Relaxed structures: I41/amd Zr9S2(001) on Im-3m W(100)

1 cell of Zr9S2(001) on 10 of W(100), with [010] along [03-1]; the film is strained by +2.1% and +2.1% in the plane and −1.6% along its normal. The learned potential PET-MAD placed the film on the substrate, for up to three pairs of terminations. DFT then relaxed up to 6 Å on each side of the interface, with the rest of the substrate held and the rest of the film rigid, and the same atoms of each slab alone.

The interface (12 S, 80 W and 54 Zr atoms), relaxed in r2SCAN+rVV10:
146
Lattice="3.1589 9.4765 0 -9.4765 3.1589 0 0 0 38.4" pbc="T T F"
W -4.732 1.579 6.71
W -1.573 1.579 6.71
W -7.891 4.738 6.71
W -4.732 4.738 6.71
W -1.573 4.738 6.71
W -7.891 7.897 6.71
W -4.732 7.897 6.71
W -1.573 7.897 6.71
W 1.586 7.897 6.71
W -4.732 11.056 6.71
W -9.474 3.159 8.105
W -6.315 3.159 8.105
W -3.156 3.159 8.105
W 0.002 3.159 8.105
W -6.315 6.318 8.105
W -3.156 6.318 8.105
W 0.002 6.318 8.105
W -6.315 9.477 8.105
W -3.156 9.477 8.105
W 0.002 9.477 8.105
W -4.738 1.58 9.756
W -1.579 1.579 9.756
W -7.897 4.738 9.756
W -4.738 4.738 9.756
W -1.579 4.738 9.756
W 1.58 4.738 9.756
W -4.738 7.897 9.756
W -1.579 7.897 9.756
W 1.58 7.897 9.756
W -4.738 11.056 9.756
W 0 0 11.299
W -6.318 3.159 11.299
W -3.159 3.159 11.299
W 0 3.159 11.299
W -6.318 6.318 11.299
W -3.159 6.318 11.299
W 0 6.318 11.299
W -6.318 9.476 11.299
W -3.159 9.477 11.299
W 0 9.476 11.299
W -4.745 1.584 12.895
W -1.581 1.579 12.89
W -7.896 4.736 12.904
W -4.741 4.741 12.899
W -1.576 4.743 12.888
W -7.89 7.895 12.895
W -4.739 7.897 12.897
W -1.581 7.901 12.89
W 1.584 7.896 12.892
W -4.736 11.057 12.901
W -0.002 0 14.443
W -3.164 3.164 14.428
W 0.011 3.161 14.434
W -3.157 6.322 14.437
W 0.012 6.322 14.438
W -0.011 9.48 14.434
W -6.327 3.164 14.479
W -6.314 6.313 14.473
W -6.308 9.473 14.456
W -3.169 9.483 14.458
W -1.608 1.585 16.03
W -1.544 4.748 16.029
W -1.576 7.911 16.049
W 1.587 7.891 16.05
W -4.769 1.593 16.067
W -7.914 4.732 16.094
W -4.728 4.738 16.077
W -7.873 7.89 16.07
W -4.733 7.892 16.077
W -4.737 11.049 16.093
W -3.13 3.17 17.522
W -3.086 6.312 17.544
W -0.013 9.508 17.541
W -0.05 3.159 17.563
W 0.033 6.34 17.577
W -6.298 9.459 17.599
W -3.159 9.492 17.626
W 3.112 9.467 17.561
W -6.341 3.25 17.722
W -6.31 6.199 17.658
Zr 1.667 8.026 19.349
Zr -4.819 1.701 19.447
Zr -4.745 7.739 19.378
Zr -7.869 7.848 19.386
Zr -1.521 7.927 19.393
Zr -1.937 1.621 19.493
Zr -1.289 4.709 19.522
Zr -4.138 4.758 19.495
Zr -4.706 11.066 19.52
Zr -8.622 4.738 19.597
Zr -6.369 4.578 20.648
Zr -6.359 8.84 21.553
Zr -3.254 8.925 21.723
S 1.951 9.814 21.736
S -6.129 2.083 21.763
S 0.267 4.812 21.776
S -4.818 6.526 21.818
Zr 0.413 7.433 21.819
Zr -2.197 5.949 22.301
Zr -0.585 10.383 22.348
Zr -1.163 2.814 22.79
Zr -4.569 3.947 22.942
Zr -8.221 3.409 23.025
Zr -7.261 6.316 23.211
Zr -6.106 9.732 24.091
Zr 0.43 5.677 24.237
Zr -4.306 7.255 24.232
Zr 1.576 9.05 24.232
Zr -3.164 10.625 24.235
Zr -1.368 8.154 24.376
Zr -3.4 2.038 25.183
Zr -2.497 4.785 25.184
Zr 0.178 2.367 25.594
Zr -6.07 4.454 25.594
Zr -6.807 7.655 26.253
Zr -5.402 11.806 26.258
S -1.513 0.548 26.594
S -5.812 1.976 26.597
S -0.082 4.846 26.596
S -4.381 6.276 26.594
Zr 1.29 7.276 26.933
Zr -4.028 9.023 26.935
Zr -1.909 6.525 27.655
Zr -0.825 9.778 27.659
Zr -1.601 2.964 28.068
Zr -4.295 3.864 28.064
Zr 0.809 4.827 29.012
Zr -7.683 4.99 29.022
Zr -5.104 6.799 29.01
Zr 2.372 9.505 29.008
Zr -6.107 9.73 29.036
Zr -3.543 11.47 29.013
Zr 0.015 7.691 29.847
Zr -2.75 8.609 29.856
Zr -3.549 1.601 30.32
Zr -2.344 5.228 30.322
Zr -0.552 2.614 30.898
Zr -5.343 4.215 30.899
Zr -8.314 3.1 31.47
Zr -7.051 6.891 31.471
S 0.129 5.121 31.566
S -4.38 6.625 31.562
S 1.645 9.674 31.56
S -2.864 11.182 31.566
Zr 2.063 7.006 31.718
Zr -4.8 9.295 31.72

The strained slab of I41/amd Zr9S2(001) alone (12 S and 54 Zr atoms), relaxed in r2SCAN+rVV10:
66
Lattice="3.1589 9.4765 0 -9.4765 3.1589 0 0 0 26.88" pbc="T T F"
Zr 1.66 7.172 6.94
Zr -4.378 9.185 6.94
Zr -1.36 8.18 7.619
Zr -0.423 5.259 7.717
Zr -3.861 6.406 7.714
Zr 1.157 9.947 7.712
Zr -2.311 11.103 7.713
Zr -2.937 3.439 8.521
Zr 0.478 2.305 8.796
Zr -6.35 4.579 8.797
Zr -6.608 8.22 8.929
Zr -5.583 11.298 8.927
Zr 0.73 7.485 9.784
Zr -3.444 8.875 9.785
S -1.08 0.419 10.078
S -6.233 2.133 10.081
S 0.359 4.751 10.08
S -4.79 6.464 10.078
Zr -2.076 6.03 10.382
Zr -0.638 10.329 10.378
Zr -1.252 2.881 11.1
Zr -4.62 4.002 11.1
Zr -8.131 3.639 11.459
Zr -7.217 6.402 11.458
Zr -6.096 9.76 12.315
Zr 0.44 5.705 12.461
Zr -4.296 7.283 12.457
Zr 1.586 9.078 12.456
Zr -3.154 10.654 12.46
Zr -1.358 8.183 12.601
Zr -3.39 2.067 13.407
Zr -2.487 4.814 13.409
Zr 0.188 2.395 13.819
Zr -6.06 4.482 13.819
Zr -6.797 7.683 14.478
Zr -5.393 11.835 14.483
S -1.503 0.576 14.819
S -5.802 2.004 14.822
S -0.072 4.874 14.821
S -4.371 6.304 14.818
Zr 1.3 7.304 15.157
Zr -4.018 9.051 15.16
Zr -1.899 6.553 15.88
Zr -0.815 9.806 15.883
Zr -1.591 2.992 16.292
Zr -4.285 3.893 16.288
Zr 0.819 4.855 17.237
Zr -7.673 5.018 17.246
Zr -5.094 6.828 17.234
Zr 2.382 9.533 17.232
Zr -3.533 11.499 17.238
Zr -6.097 9.758 17.26
Zr 0.025 7.719 18.071
Zr -2.74 8.638 18.08
Zr -3.539 1.629 18.545
Zr -2.334 5.256 18.547
Zr -0.542 2.642 19.122
Zr -5.333 4.243 19.123
Zr -8.304 3.129 19.695
Zr -7.04 6.919 19.696
S 0.139 5.149 19.791
S -4.37 6.654 19.787
S 1.655 9.703 19.784
S -2.854 11.21 19.791
Zr 2.073 7.034 19.943
Zr -4.79 9.323 19.945
